Relaxed structures from a DFT study of the Ni vacancy on Si-terminated MnP-type NiSi(101)

They can include metastable forms and reference structures, such as a clean host or a free molecule. Learned potentials proposed many of the starting structures, and made any amorphous part.

A slab (Ni39Si40), relaxed in r2SCAN with the first 32 atoms held:
79
Lattice="6.6881 -7.5596 0 6.6881 7.5596 0 0 0 23" pbc="T T F"
Ni 5.852 -5.679 6.5
Ni 2.508 1.881 6.5
Ni 5.852 1.881 6.5
Ni 9.196 1.881 6.5
Ni 4.18 -1.952 6.558
Ni 7.524 -1.952 6.558
Ni 10.868 -1.952 6.558
Ni 7.524 5.608 6.558
Si 2.508 -0.373 6.713
Si 5.852 -0.373 6.713
Si 9.196 -0.373 6.713
Si 12.54 -0.373 6.713
Si 5.852 -3.469 7.341
Si 9.196 -3.469 7.341
Si 5.852 4.091 7.341
Si 9.196 4.091 7.341
Si 7.524 -5.388 8.06
Si 4.18 2.171 8.06
Si 7.524 2.171 8.06
Si 10.868 2.171 8.06
Si 0.836 -0.925 8.687
Si 4.18 -0.925 8.687
Si 7.524 -0.925 8.687
Si 10.868 -0.925 8.687
Ni 2.508 0.655 8.843
Ni 5.852 0.655 8.843
Ni 9.196 0.655 8.843
Ni 12.54 0.655 8.843
Ni 4.18 -3.178 8.901
Ni 7.524 -3.178 8.901
Ni 4.18 4.381 8.901
Ni 7.524 4.381 8.901
Ni 2.489 -1.59 10.246
Ni 7.525 -5.418 10.302
Ni 5.862 -1.582 10.259
Ni 9.199 -1.566 10.289
Ni 4.181 2.13 10.298
Ni 7.545 2.134 10.338
Ni 10.843 2.126 10.332
Ni 5.862 5.979 10.261
Si 9.193 -3.816 10.449
Si 5.819 -3.862 10.455
Si 5.894 3.714 10.485
Si 9.191 3.728 10.525
Si 2.49 0.589 11.072
Si 5.863 0.64 11.142
Si 9.188 0.634 11.131
Si 12.543 0.64 11.144
Si 4.17 -1.278 11.783
Si 7.508 -1.289 11.836
Si 10.902 -1.274 11.819
Si 7.513 6.258 11.848
Si 4.147 3.146 12.323
Si 7.57 -4.397 12.364
Si 4.099 -4.414 12.53
Ni 5.826 -2.84 12.489
Ni 2.513 -2.781 12.64
Ni 4.099 0.909 12.632
Si 7.586 3.176 12.556
Ni 5.829 4.713 12.565
Ni 9.202 -2.762 12.671
Ni 0.912 0.938 12.665
Ni 7.568 0.887 12.737
Ni 10.824 0.898 12.702
Ni 5.773 2.566 13.817
Ni 5.921 -4.988 13.854
Ni 11.128 -1.294 14.028
Ni 4.404 -1.242 14.008
Si 9.128 -0.436 14.023
Ni 2.599 2.549 13.98
Ni 7.368 6.264 14.046
Ni 7.124 -1.388 14.072
Si 5.837 0.447 14.23
Si 12.579 0.379 14.168
Si 2.519 0.2 14.261
Si 4.282 4.133 14.578
Si 7.787 -3.5 14.716
Si 5.377 -3.043 14.806
Si 2.543 -2.191 14.919

A slab (Ni39Si40), relaxed in r2SCAN with the first 32 atoms held:
79
Lattice="6.6881 -7.5596 0 6.6881 7.5596 0 0 0 23" pbc="T T F"
Ni 5.852 -5.679 6.5
Ni 2.508 1.881 6.5
Ni 5.852 1.881 6.5
Ni 9.196 1.881 6.5
Ni 4.18 -1.952 6.558
Ni 7.524 -1.952 6.558
Ni 10.868 -1.952 6.558
Ni 7.524 5.608 6.558
Si 2.508 -0.373 6.713
Si 5.852 -0.373 6.713
Si 9.196 -0.373 6.713
Si 12.54 -0.373 6.713
Si 5.852 -3.469 7.341
Si 9.196 -3.469 7.341
Si 5.852 4.091 7.341
Si 9.196 4.091 7.341
Si 7.524 -5.388 8.06
Si 4.18 2.171 8.06
Si 7.524 2.171 8.06
Si 10.868 2.171 8.06
Si 0.836 -0.925 8.687
Si 4.18 -0.925 8.687
Si 7.524 -0.925 8.687
Si 10.868 -0.925 8.687
Ni 2.508 0.655 8.843
Ni 5.852 0.655 8.843
Ni 9.196 0.655 8.843
Ni 12.54 0.655 8.843
Ni 4.18 -3.178 8.901
Ni 7.524 -3.178 8.901
Ni 4.18 4.381 8.901
Ni 7.524 4.381 8.901
Ni 7.51 -5.416 10.299
Ni 2.53 -1.566 10.27
Ni 5.794 -1.565 10.273
Ni 9.259 -1.577 10.287
Ni 7.532 2.093 10.293
Ni 10.872 2.104 10.306
Ni 4.197 2.172 10.34
Ni 5.82 5.986 10.306
Si 9.209 3.722 10.436
Si 5.821 -3.82 10.462
Si 9.214 -3.836 10.471
Si 5.858 3.733 10.494
Si 5.815 0.643 11.123
Si 9.251 0.579 11.132
Si 12.532 0.607 11.13
Si 2.54 0.663 11.091
Si 7.486 -1.306 11.764
Si 7.555 6.335 11.807
Si 4.141 -1.231 11.875
Si 10.908 -1.36 12.102
Si 7.466 -4.376 12.339
Si 7.612 3.053 12.319
Si 4.156 -4.462 12.37
Ni 9.136 -2.791 12.529
Ni 5.768 -2.796 12.631
Ni 7.541 0.843 12.632
Ni 0.878 0.974 12.618
Si 4.237 3.29 12.6
Ni 6.061 4.735 12.62
Ni 9.181 4.717 12.594
Ni 4.142 1.019 12.709
Ni 10.91 0.864 12.76
Ni 6.034 2.461 13.84
Ni 5.837 -5.009 13.93
Ni 9.073 -4.857 13.934
Ni 9.174 2.482 13.942
Ni 7.522 -1.282 13.968
Ni 7.693 6.349 14.013
Ni 3.948 -1.205 14.062
Si 5.788 0.146 14.133
Si 9.242 0.141 14.154
Si 12.662 0.232 14.159
Si 2.473 0.482 14.33
Si 7.583 4.156 14.502
Si 4.065 -3.419 14.595
Si 7.302 -3.404 14.637
Si 9.541 -2.383 14.808

A slab (Ni39Si40), relaxed in r2SCAN with the first 32 atoms held:
79
Lattice="6.6881 -7.5596 0 6.6881 7.5596 0 0 0 23" pbc="T T F"
Ni 5.852 -5.679 6.5
Ni 2.508 1.881 6.5
Ni 5.852 1.881 6.5
Ni 9.196 1.881 6.5
Ni 4.18 -1.952 6.558
Ni 7.524 -1.952 6.558
Ni 10.868 -1.952 6.558
Ni 7.524 5.608 6.558
Si 2.508 -0.373 6.713
Si 5.852 -0.373 6.713
Si 9.196 -0.373 6.713
Si 12.54 -0.373 6.713
Si 5.852 -3.469 7.341
Si 9.196 -3.469 7.341
Si 5.852 4.091 7.341
Si 9.196 4.091 7.341
Si 7.524 -5.388 8.06
Si 4.18 2.171 8.06
Si 7.524 2.171 8.06
Si 10.868 2.171 8.06
Si 0.836 -0.925 8.687
Si 4.18 -0.925 8.687
Si 7.524 -0.925 8.687
Si 10.868 -0.925 8.687
Ni 2.508 0.655 8.843
Ni 5.852 0.655 8.843
Ni 9.196 0.655 8.843
Ni 12.54 0.655 8.843
Ni 4.18 -3.178 8.901
Ni 7.524 -3.178 8.901
Ni 4.18 4.381 8.901
Ni 7.524 4.381 8.901
Ni 7.531 -5.421 10.318
Ni 2.416 -1.559 10.267
Ni 5.897 -1.558 10.271
Ni 9.191 -1.56 10.251
Ni 4.17 2.078 10.303
Ni 7.494 2.152 10.325
Ni 10.89 2.153 10.302
Ni 5.911 6.001 10.307
Si 9.22 -3.837 10.448
Si 9.16 3.719 10.445
Si 5.876 -3.802 10.46
Si 5.825 3.73 10.489
Si 5.885 0.635 11.118
Si 12.579 0.615 11.112
Si 9.176 0.69 11.112
Si 2.45 0.583 11.171
Si 4.168 -1.3 11.741
Si 7.591 -1.254 11.849
Si 10.852 -1.178 11.777
Si 4.231 -4.338 12.337
Si 7.546 -4.374 12.378
Ni 2.548 -2.79 12.445
Si 4.151 3.014 12.384
Si 7.387 6.199 12.364
Ni 9.278 -2.813 12.546
Si 7.416 3.265 12.526
Ni 10.895 1.019 12.619
Ni 5.577 4.699 12.575
Ni 7.455 -6.604 12.742
Ni 5.889 -2.715 12.656
Ni 4.233 0.824 12.668
Ni 7.517 0.975 12.697
Ni 9.219 2.762 13.895
Ni 5.869 -4.909 13.972
Ni 3.949 -1.312 13.993
Ni 7.942 -1.241 14.044
Ni 10.669 -1.105 13.992
Si 5.939 -0.373 13.966
Ni 2.541 2.595 13.955
Si 2.478 0.348 14.127
Si 12.424 0.35 14.308
Si 9.229 0.582 14.287
Si 4.098 4.308 14.489
Ni 6.383 5.797 14.539
Si 7.617 -3.388 14.642
Si 8.582 5.174 14.612
Si 4.245 -3.423 14.683

A slab (Ni39Si40), relaxed in r2SCAN with the first 32 atoms held:
79
Lattice="6.6881 -7.5596 0 6.6881 7.5596 0 0 0 23" pbc="T T F"
Ni 5.852 -5.679 6.5
Ni 2.508 1.881 6.5
Ni 5.852 1.881 6.5
Ni 9.196 1.881 6.5
Ni 4.18 -1.952 6.558
Ni 7.524 -1.952 6.558
Ni 10.868 -1.952 6.558
Ni 7.524 5.608 6.558
Si 2.508 -0.373 6.713
Si 5.852 -0.373 6.713
Si 9.196 -0.373 6.713
Si 12.54 -0.373 6.713
Si 5.852 -3.469 7.341
Si 9.196 -3.469 7.341
Si 5.852 4.091 7.341
Si 9.196 4.091 7.341
Si 7.524 -5.388 8.06
Si 4.18 2.171 8.06
Si 7.524 2.171 8.06
Si 10.868 2.171 8.06
Si 0.836 -0.925 8.687
Si 4.18 -0.925 8.687
Si 7.524 -0.925 8.687
Si 10.868 -0.925 8.687
Ni 2.508 0.655 8.843
Ni 5.852 0.655 8.843
Ni 9.196 0.655 8.843
Ni 12.54 0.655 8.843
Ni 4.18 -3.178 8.901
Ni 7.524 -3.178 8.901
Ni 4.18 4.381 8.901
Ni 7.524 4.381 8.901
Ni 7.531 -5.429 10.295
Ni 2.5 -1.616 10.253
Ni 5.859 -1.57 10.291
Ni 9.19 -1.559 10.297
Ni 4.164 2.107 10.298
Ni 10.883 2.113 10.302
Ni 5.86 5.974 10.28
Si 5.869 -3.828 10.437
Si 9.191 -3.815 10.444
Ni 7.515 2.145 10.358
Si 5.851 3.719 10.481
Si 9.186 3.708 10.522
Si 2.47 0.554 11.072
Si 5.826 0.635 11.143
Si 9.181 0.642 11.13
Si 12.575 0.604 11.128
Si 4.156 -1.317 11.835
Si 10.879 -1.247 11.843
Si 7.52 -1.248 11.864
Si 7.545 6.168 11.881
Si 4.3 -4.438 12.321
Si 4.093 3.106 12.325
Si 7.575 -4.418 12.359
Si 7.459 3.222 12.545
Ni 5.877 -2.82 12.61
Ni 9.212 -2.783 12.645
Ni 4.062 0.869 12.645
Ni 5.754 4.713 12.608
Ni 0.891 0.924 12.65
Ni 10.866 0.93 12.687
Ni 7.508 0.958 12.715
Ni 9.283 4.612 12.713
Ni 5.657 2.499 13.833
Ni 5.954 -4.99 13.932
Ni 4.179 -1.276 14.046
Ni 11.039 -1.237 14.048
Si 9.351 2.408 14.041
Ni 2.515 2.545 13.959
Ni 7.452 6.284 14.04
Ni 7.382 -1.232 14.057
Si 5.767 0.298 14.215
Si 9.22 0.008 14.339
Si 2.459 0.199 14.271
Si 12.618 0.334 14.251
Si 4.176 4.16 14.545
Si 4.391 -3.411 14.632
Si 7.602 -3.408 14.622

A slab (Ni39Si40), relaxed in r2SCAN with the first 32 atoms held:
79
Lattice="6.6881 -7.5596 0 6.6881 7.5596 0 0 0 23" pbc="T T F"
Ni 5.852 -5.679 6.5
Ni 2.508 1.881 6.5
Ni 5.852 1.881 6.5
Ni 9.196 1.881 6.5
Ni 4.18 -1.952 6.558
Ni 7.524 -1.952 6.558
Ni 10.868 -1.952 6.558
Ni 7.524 5.608 6.558
Si 2.508 -0.373 6.713
Si 5.852 -0.373 6.713
Si 9.196 -0.373 6.713
Si 12.54 -0.373 6.713
Si 5.852 -3.469 7.341
Si 9.196 -3.469 7.341
Si 5.852 4.091 7.341
Si 9.196 4.091 7.341
Si 7.524 -5.388 8.06
Si 4.18 2.171 8.06
Si 7.524 2.171 8.06
Si 10.868 2.171 8.06
Si 0.836 -0.925 8.687
Si 4.18 -0.925 8.687
Si 7.524 -0.925 8.687
Si 10.868 -0.925 8.687
Ni 2.508 0.655 8.843
Ni 5.852 0.655 8.843
Ni 9.196 0.655 8.843
Ni 12.54 0.655 8.843
Ni 4.18 -3.178 8.901
Ni 7.524 -3.178 8.901
Ni 4.18 4.381 8.901
Ni 7.524 4.381 8.901
Ni 5.84 5.936 10.241
Ni 7.507 -5.455 10.293
Ni 2.515 -1.573 10.281
Ni 9.193 -1.574 10.277
Ni 5.858 -1.548 10.298
Ni 4.165 2.143 10.344
Ni 7.538 2.135 10.334
Ni 10.883 2.129 10.294
Si 5.852 -3.81 10.439
Si 9.204 3.717 10.444
Si 9.189 -3.836 10.465
Si 5.848 3.704 10.536
Si 12.517 0.54 11.062
Si 2.481 0.624 11.14
Si 9.234 0.626 11.139
Si 5.846 0.662 11.13
Si 7.538 -1.221 11.847
Si 7.486 6.203 11.836
Si 10.879 -1.373 11.866
Si 4.186 -1.242 11.856
Si 7.447 -4.45 12.315
Si 4.264 -4.422 12.355
Ni 2.558 -2.82 12.535
Si 4.075 3.211 12.499
Si 7.612 3.18 12.463
Ni 7.41 -6.694 12.637
Ni 5.873 -2.774 12.647
Ni 9.087 -2.833 12.593
Ni 4.173 0.948 12.72
Ni 10.961 0.911 12.652
Ni 7.525 0.959 12.699
Ni 5.854 4.619 12.703
Ni 2.313 2.543 13.85
Ni 9.385 2.574 13.906
Ni 5.916 -5.058 13.962
Ni 10.738 -1.299 14.028
Ni 7.679 6.288 14.04
Ni 3.923 -1.278 14.078
Ni 7.681 -1.211 14.05
Si 5.86 2.409 14.051
Si 12.527 0.082 14.226
Si 9.274 0.35 14.221
Si 2.431 0.391 14.242
Si 5.811 -0.009 14.307
Si 7.544 -3.371 14.547
Si 4.52 -3.42 14.672
Si 8.824 4.569 14.866

A slab (Ni39Si40), relaxed in r2SCAN with the first 32 atoms held:
79
Lattice="6.6881 -7.5596 0 6.6881 7.5596 0 0 0 23" pbc="T T F"
Ni 5.852 -5.679 6.5
Ni 2.508 1.881 6.5
Ni 5.852 1.881 6.5
Ni 9.196 1.881 6.5
Ni 4.18 -1.952 6.558
Ni 7.524 -1.952 6.558
Ni 10.868 -1.952 6.558
Ni 7.524 5.608 6.558
Si 2.508 -0.373 6.713
Si 5.852 -0.373 6.713
Si 9.196 -0.373 6.713
Si 12.54 -0.373 6.713
Si 5.852 -3.469 7.341
Si 9.196 -3.469 7.341
Si 5.852 4.091 7.341
Si 9.196 4.091 7.341
Si 7.524 -5.388 8.06
Si 4.18 2.171 8.06
Si 7.524 2.171 8.06
Si 10.868 2.171 8.06
Si 0.836 -0.925 8.687
Si 4.18 -0.925 8.687
Si 7.524 -0.925 8.687
Si 10.868 -0.925 8.687
Ni 2.508 0.655 8.843
Ni 5.852 0.655 8.843
Ni 9.196 0.655 8.843
Ni 12.54 0.655 8.843
Ni 4.18 -3.178 8.901
Ni 7.524 -3.178 8.901
Ni 4.18 4.381 8.901
Ni 7.524 4.381 8.901
Ni 7.524 -5.416 10.302
Ni 2.5 -1.577 10.272
Ni 5.926 -1.556 10.329
Ni 9.122 -1.557 10.329
Ni 4.182 2.123 10.3
Ni 7.524 2.11 10.312
Ni 10.866 2.123 10.3
Ni 5.86 5.983 10.272
Si 5.844 -3.815 10.456
Si 9.204 -3.815 10.457
Si 5.863 3.728 10.456
Si 9.186 3.728 10.456
Si 2.484 0.621 11.093
Si 12.564 0.621 11.092
Si 5.867 0.62 11.152
Si 9.182 0.62 11.152
Si 4.173 -1.269 11.823
Si 10.876 -1.268 11.823
Si 7.524 6.292 11.852
Si 7.524 -1.313 12.199
Si 4.149 -4.423 12.343
Si 7.524 -4.397 12.35
Si 4.212 3.135 12.343
Si 7.524 3.116 12.368
Ni 2.487 -2.812 12.615
Ni 5.777 -2.803 12.6
Ni 9.273 -2.803 12.602
Ni 4.123 0.938 12.637
Ni 10.926 0.939 12.637
Ni 5.872 4.747 12.615
Ni 7.524 -6.606 12.664
Ni 7.525 0.895 12.773
Ni 5.847 -4.946 13.895
Ni 2.514 2.611 13.893
Ni 5.84 2.555 13.92
Ni 9.209 2.554 13.919
Ni 4.085 -1.212 14.023
Ni 10.967 -1.212 14.024
Si 5.782 0.243 14.149
Si 9.268 0.242 14.149
Ni 7.521 6.347 14.051
Si 2.47 0.345 14.265
Si 12.578 0.35 14.268
Si 7.525 -3.092 14.365
Si 4.139 -3.388 14.568
Si 7.525 4.145 14.592
Si 4.22 4.172 14.567

A slab (Ni39Si40), relaxed in r2SCAN with the first 32 atoms held:
79
Lattice="6.6881 -7.5596 0 6.6881 7.5596 0 0 0 23" pbc="T T F"
Ni 5.852 -5.679 6.5
Ni 2.508 1.881 6.5
Ni 5.852 1.881 6.5
Ni 9.196 1.881 6.5
Ni 4.18 -1.952 6.558
Ni 7.524 -1.952 6.558
Ni 10.868 -1.952 6.558
Ni 7.524 5.608 6.558
Si 2.508 -0.373 6.713
Si 5.852 -0.373 6.713
Si 9.196 -0.373 6.713
Si 12.54 -0.373 6.713
Si 5.852 -3.469 7.341
Si 9.196 -3.469 7.341
Si 5.852 4.091 7.341
Si 9.196 4.091 7.341
Si 7.524 -5.388 8.06
Si 4.18 2.171 8.06
Si 7.524 2.171 8.06
Si 10.868 2.171 8.06
Si 0.836 -0.925 8.687
Si 4.18 -0.925 8.687
Si 7.524 -0.925 8.687
Si 10.868 -0.925 8.687
Ni 2.508 0.655 8.843
Ni 5.852 0.655 8.843
Ni 9.196 0.655 8.843
Ni 12.54 0.655 8.843
Ni 4.18 -3.178 8.901
Ni 7.524 -3.178 8.901
Ni 4.18 4.381 8.901
Ni 7.524 4.381 8.901
Ni 7.528 -5.414 10.298
Ni 2.501 -1.58 10.252
Ni 5.86 -1.566 10.276
Ni 9.216 -1.559 10.296
Ni 4.154 2.129 10.312
Ni 7.541 2.125 10.322
Ni 10.871 2.132 10.316
Ni 5.843 5.962 10.282
Si 5.842 -3.816 10.468
Si 9.208 -3.807 10.475
Si 5.872 3.692 10.458
Si 9.191 3.729 10.504
Si 2.476 0.61 11.104
Si 5.814 0.638 11.103
Si 12.564 0.594 11.084
Si 9.231 0.646 11.178
Si 4.158 -1.259 11.809
Si 7.55 -1.252 11.852
Si 10.878 -1.287 11.911
Si 7.549 6.245 11.859
Si 7.51 -4.379 12.339
Si 4.179 -4.453 12.407
Si 4.19 3.132 12.399
Si 7.619 3.146 12.515
Ni 5.914 4.682 12.536
Ni 7.495 -6.613 12.646
Ni 2.582 -2.859 12.638
Ni 5.849 -2.753 12.591
Ni 7.483 0.933 12.594
Ni 9.223 -2.794 12.655
Ni 4.12 0.92 12.672
Ni 11.007 0.887 12.667
Ni 5.9 -4.908 13.943
Ni 2.401 2.55 13.932
Ni 4.004 -1.22 14.007
Ni 5.87 2.496 13.966
Ni 11.276 -1.405 14.096
Ni 7.615 -1.092 14.052
Ni 7.371 6.343 14.075
Si 5.719 0.148 14.252
Si 2.379 0.299 14.255
Si 12.553 0.438 14.311
Si 4.37 -3.311 14.529
Si 7.556 -3.279 14.571
Si 3.848 4.095 14.705
Si 7.767 1.175 14.886
Si 6.257 4.549 14.855

A slab (Ni39Si40), relaxed in r2SCAN with the first 32 atoms held:
79
Lattice="6.6881 -7.5596 0 6.6881 7.5596 0 0 0 23" pbc="T T F"
Ni 5.852 -5.679 6.5
Ni 2.508 1.881 6.5
Ni 5.852 1.881 6.5
Ni 9.196 1.881 6.5
Ni 4.18 -1.952 6.558
Ni 7.524 -1.952 6.558
Ni 10.868 -1.952 6.558
Ni 7.524 5.608 6.558
Si 2.508 -0.373 6.713
Si 5.852 -0.373 6.713
Si 9.196 -0.373 6.713
Si 12.54 -0.373 6.713
Si 5.852 -3.469 7.341
Si 9.196 -3.469 7.341
Si 5.852 4.091 7.341
Si 9.196 4.091 7.341
Si 7.524 -5.388 8.06
Si 4.18 2.171 8.06
Si 7.524 2.171 8.06
Si 10.868 2.171 8.06
Si 0.836 -0.925 8.687
Si 4.18 -0.925 8.687
Si 7.524 -0.925 8.687
Si 10.868 -0.925 8.687
Ni 2.508 0.655 8.843
Ni 5.852 0.655 8.843
Ni 9.196 0.655 8.843
Ni 12.54 0.655 8.843
Ni 4.18 -3.178 8.901
Ni 7.524 -3.178 8.901
Ni 4.18 4.381 8.901
Ni 7.524 4.381 8.901
Ni 7.542 -5.421 10.302
Ni 2.489 -1.626 10.255
Ni 5.866 -1.563 10.304
Ni 9.202 -1.554 10.282
Ni 4.147 2.11 10.301
Ni 7.503 2.147 10.347
Ni 10.9 2.128 10.295
Ni 5.846 5.97 10.292
Si 5.887 -3.811 10.43
Si 9.202 -3.805 10.468
Si 5.837 3.72 10.478
Si 9.185 3.693 10.512
Si 2.456 0.551 11.081
Si 5.797 0.63 11.121
Si 12.585 0.595 11.105
Si 9.217 0.659 11.152
Si 4.126 -1.329 11.831
Si 7.568 -1.237 11.873
Si 10.857 -1.223 11.866
Si 7.539 6.161 11.884
Si 4.371 -4.411 12.306
Si 7.559 -4.396 12.371
Si 4.13 3.084 12.355
Si 7.413 3.217 12.527
Ni 9.233 -2.784 12.642
Ni 7.48 0.973 12.613
Ni 5.735 4.71 12.647
Ni 5.897 -2.749 12.658
Ni 0.859 0.939 12.651
Ni 4.056 0.863 12.653
Ni 10.946 0.96 12.678
Ni 9.263 4.54 12.711
Si 9.368 2.228 13.89
Ni 5.973 -4.958 13.958
Ni 3.921 -1.303 14.038
Ni 10.902 -1.259 14.048
Ni 5.716 2.386 13.951
Ni 2.493 2.587 13.967
Ni 7.631 6.299 14.042
Ni 7.659 -1.071 14.072
Si 5.696 0.035 14.123
Si 12.593 0.225 14.18
Si 2.426 0.355 14.338
Si 4.239 -3.438 14.607
Si 7.674 -3.262 14.579
Si 4.199 4.133 14.555
Si 7.543 1.191 15.023

A slab (Ni39Si40), relaxed in r2SCAN with the first 32 atoms held:
79
Lattice="6.6881 -7.5596 0 6.6881 7.5596 0 0 0 23" pbc="T T F"
Ni 5.852 -5.679 6.5
Ni 2.508 1.881 6.5
Ni 5.852 1.881 6.5
Ni 9.196 1.881 6.5
Ni 4.18 -1.952 6.558
Ni 7.524 -1.952 6.558
Ni 10.868 -1.952 6.558
Ni 7.524 5.608 6.558
Si 2.508 -0.373 6.713
Si 5.852 -0.373 6.713
Si 9.196 -0.373 6.713
Si 12.54 -0.373 6.713
Si 5.852 -3.469 7.341
Si 9.196 -3.469 7.341
Si 5.852 4.091 7.341
Si 9.196 4.091 7.341
Si 7.524 -5.388 8.06
Si 4.18 2.171 8.06
Si 7.524 2.171 8.06
Si 10.868 2.171 8.06
Si 0.836 -0.925 8.687
Si 4.18 -0.925 8.687
Si 7.524 -0.925 8.687
Si 10.868 -0.925 8.687
Ni 2.508 0.655 8.843
Ni 5.852 0.655 8.843
Ni 9.196 0.655 8.843
Ni 12.54 0.655 8.843
Ni 4.18 -3.178 8.901
Ni 7.524 -3.178 8.901
Ni 4.18 4.381 8.901
Ni 7.524 4.381 8.901
Ni 7.535 -5.409 10.316
Ni 2.481 -1.576 10.269
Ni 5.904 -1.571 10.288
Ni 9.165 -1.562 10.301
Ni 4.176 2.115 10.29
Ni 7.533 2.113 10.312
Ni 10.857 2.127 10.3
Ni 5.85 5.992 10.279
Si 5.87 3.727 10.447
Si 5.848 -3.831 10.459
Si 9.207 -3.814 10.474
Si 9.181 3.733 10.46
Si 2.498 0.622 11.118
Si 5.854 0.612 11.114
Si 12.56 0.63 11.106
Si 9.19 0.623 11.19
Si 4.157 -1.274 11.795
Si 10.863 -1.249 11.854
Si 7.518 6.292 11.87
Si 7.553 -1.331 12.047
Si 4.149 -4.432 12.349
Si 4.216 3.113 12.317
Si 7.544 -4.38 12.407
Si 7.539 3.098 12.397
Ni 5.764 -2.789 12.543
Ni 9.275 -2.812 12.632
Ni 4.176 0.89 12.632
Ni 5.892 4.733 12.572
Ni 9.173 4.744 12.63
Ni 7.525 -6.598 12.685
Ni 7.461 0.883 12.684
Ni 10.945 0.927 12.652
Ni 5.847 -4.888 13.921
Ni 2.598 2.533 13.872
Ni 5.793 2.622 13.935
Ni 11.106 -1.262 14.015
Ni 4.182 -1.232 13.998
Ni 9.251 2.617 13.992
Ni 7.45 6.338 14.086
Si 6.325 -0.567 14.211
Si 2.511 0.249 14.174
Si 7.462 -2.838 14.314
Si 12.557 0.411 14.258
Si 4.186 4.16 14.517
Si 4.181 -3.369 14.566
Si 7.464 4.124 14.643
Si 7.513 1.518 14.955

A slab (Ni39Si40), relaxed in r2SCAN with the first 32 atoms held:
79
Lattice="6.6881 -7.5596 0 6.6881 7.5596 0 0 0 23" pbc="T T F"
Ni 5.852 -5.679 6.5
Ni 2.508 1.881 6.5
Ni 5.852 1.881 6.5
Ni 9.196 1.881 6.5
Ni 4.18 -1.952 6.558
Ni 7.524 -1.952 6.558
Ni 10.868 -1.952 6.558
Ni 7.524 5.608 6.558
Si 2.508 -0.373 6.713
Si 5.852 -0.373 6.713
Si 9.196 -0.373 6.713
Si 12.54 -0.373 6.713
Si 5.852 -3.469 7.341
Si 9.196 -3.469 7.341
Si 5.852 4.091 7.341
Si 9.196 4.091 7.341
Si 7.524 -5.388 8.06
Si 4.18 2.171 8.06
Si 7.524 2.171 8.06
Si 10.868 2.171 8.06
Si 0.836 -0.925 8.687
Si 4.18 -0.925 8.687
Si 7.524 -0.925 8.687
Si 10.868 -0.925 8.687
Ni 2.508 0.655 8.843
Ni 5.852 0.655 8.843
Ni 9.196 0.655 8.843
Ni 12.54 0.655 8.843
Ni 4.18 -3.178 8.901
Ni 7.524 -3.178 8.901
Ni 4.18 4.381 8.901
Ni 7.524 4.381 8.901
Ni 7.524 -5.451 10.312
Ni 2.435 -1.558 10.329
Ni 5.861 -1.578 10.272
Ni 9.188 -1.578 10.272
Ni 4.178 2.122 10.299
Ni 7.524 2.142 10.302
Ni 10.871 2.122 10.299
Ni 5.925 6.003 10.328
Si 5.863 -3.833 10.456
Si 9.185 -3.833 10.456
Si 5.844 3.744 10.456
Si 9.204 3.744 10.456
Si 5.877 0.62 11.092
Si 9.172 0.62 11.092
Si 2.494 0.619 11.152
Si 12.555 0.619 11.152
Si 4.189 -1.27 11.822
Si 10.86 -1.27 11.822
Si 7.524 -1.268 11.853
Si 7.524 6.246 12.195
Si 4.211 -4.425 12.343
Si 4.149 3.136 12.343
Si 7.525 3.162 12.349
Si 7.524 -4.446 12.368
Ni 2.583 -2.803 12.601
Ni 5.873 -2.814 12.615
Ni 9.175 -2.814 12.615
Ni 4.238 0.938 12.637
Ni 10.81 0.937 12.637
Ni 5.778 4.757 12.601
Ni 7.524 0.953 12.664
Ni 0.836 0.893 12.773
Ni 5.84 -5.007 13.919
Ni 2.521 2.552 13.918
Ni 5.847 2.612 13.894
Ni 9.202 2.611 13.894
Ni 4.278 -1.214 14.023
Ni 10.772 -1.214 14.023
Ni 7.522 -1.214 14.051
Si 2.581 0.24 14.148
Si 12.469 0.241 14.149
Si 5.89 0.348 14.267
Si 9.158 0.345 14.266
Si 7.524 4.462 14.366
Si 4.22 -3.389 14.568
Si 7.525 -3.417 14.592
Si 4.142 4.171 14.568

A slab (Ni39Si40), relaxed in r2SCAN with the first 32 atoms held:
79
Lattice="6.6881 -7.5596 0 6.6881 7.5596 0 0 0 23" pbc="T T F"
Ni 5.852 -5.679 6.5
Ni 2.508 1.881 6.5
Ni 5.852 1.881 6.5
Ni 9.196 1.881 6.5
Ni 4.18 -1.952 6.558
Ni 7.524 -1.952 6.558
Ni 10.868 -1.952 6.558
Ni 7.524 5.608 6.558
Si 2.508 -0.373 6.713
Si 5.852 -0.373 6.713
Si 9.196 -0.373 6.713
Si 12.54 -0.373 6.713
Si 5.852 -3.469 7.341
Si 9.196 -3.469 7.341
Si 5.852 4.091 7.341
Si 9.196 4.091 7.341
Si 7.524 -5.388 8.06
Si 4.18 2.171 8.06
Si 7.524 2.171 8.06
Si 10.868 2.171 8.06
Si 0.836 -0.925 8.687
Si 4.18 -0.925 8.687
Si 7.524 -0.925 8.687
Si 10.868 -0.925 8.687
Ni 2.508 0.655 8.843
Ni 5.852 0.655 8.843
Ni 9.196 0.655 8.843
Ni 12.54 0.655 8.843
Ni 4.18 -3.178 8.901
Ni 7.524 -3.178 8.901
Ni 4.18 4.381 8.901
Ni 7.524 4.381 8.901
Ni 5.852 5.987 10.231
Ni 7.531 -5.428 10.303
Ni 2.499 -1.583 10.261
Ni 5.853 -1.568 10.284
Ni 9.206 -1.583 10.261
Ni 4.206 2.119 10.338
Ni 7.498 2.12 10.338
Ni 10.862 2.131 10.303
Si 9.239 -3.857 10.463
Si 5.852 -3.823 10.45
Si 5.852 3.734 10.523
Si 9.153 3.703 10.463
Si 2.517 0.628 11.135
Si 5.853 0.623 11.138
Si 9.188 0.628 11.135
Si 12.54 0.61 11.075
Si 4.148 -1.306 11.831
Si 7.557 -1.307 11.832
Si 10.892 -1.274 11.82
Si 7.501 6.285 11.82
Si 4.188 -4.387 12.338
Si 7.517 -4.387 12.338
Ni 9.252 -2.829 12.516
Si 4.271 3.134 12.547
Si 7.434 3.134 12.547
Ni 9.142 4.731 12.516
Ni 5.852 -2.759 12.648
Ni 5.852 4.76 12.584
Ni 7.465 -6.622 12.65
Ni 4.211 0.866 12.732
Ni 7.494 0.866 12.732
Ni 10.928 0.938 12.65
Ni 5.852 -5.034 13.941
Ni 2.439 2.604 13.887
Ni 9.266 2.604 13.886
Ni 10.694 -1.188 14.033
Si 5.853 -0.482 13.977
Ni 7.699 6.372 14.033
Ni 3.823 -1.351 14.067
Ni 7.883 -1.351 14.068
Si 12.54 0.14 14.208
Si 2.476 0.446 14.251
Si 9.229 0.446 14.251
Si 4.362 -3.478 14.673
Si 7.343 -3.478 14.673
Si 9.742 -3 14.852
Si 8.651 4.56 14.851
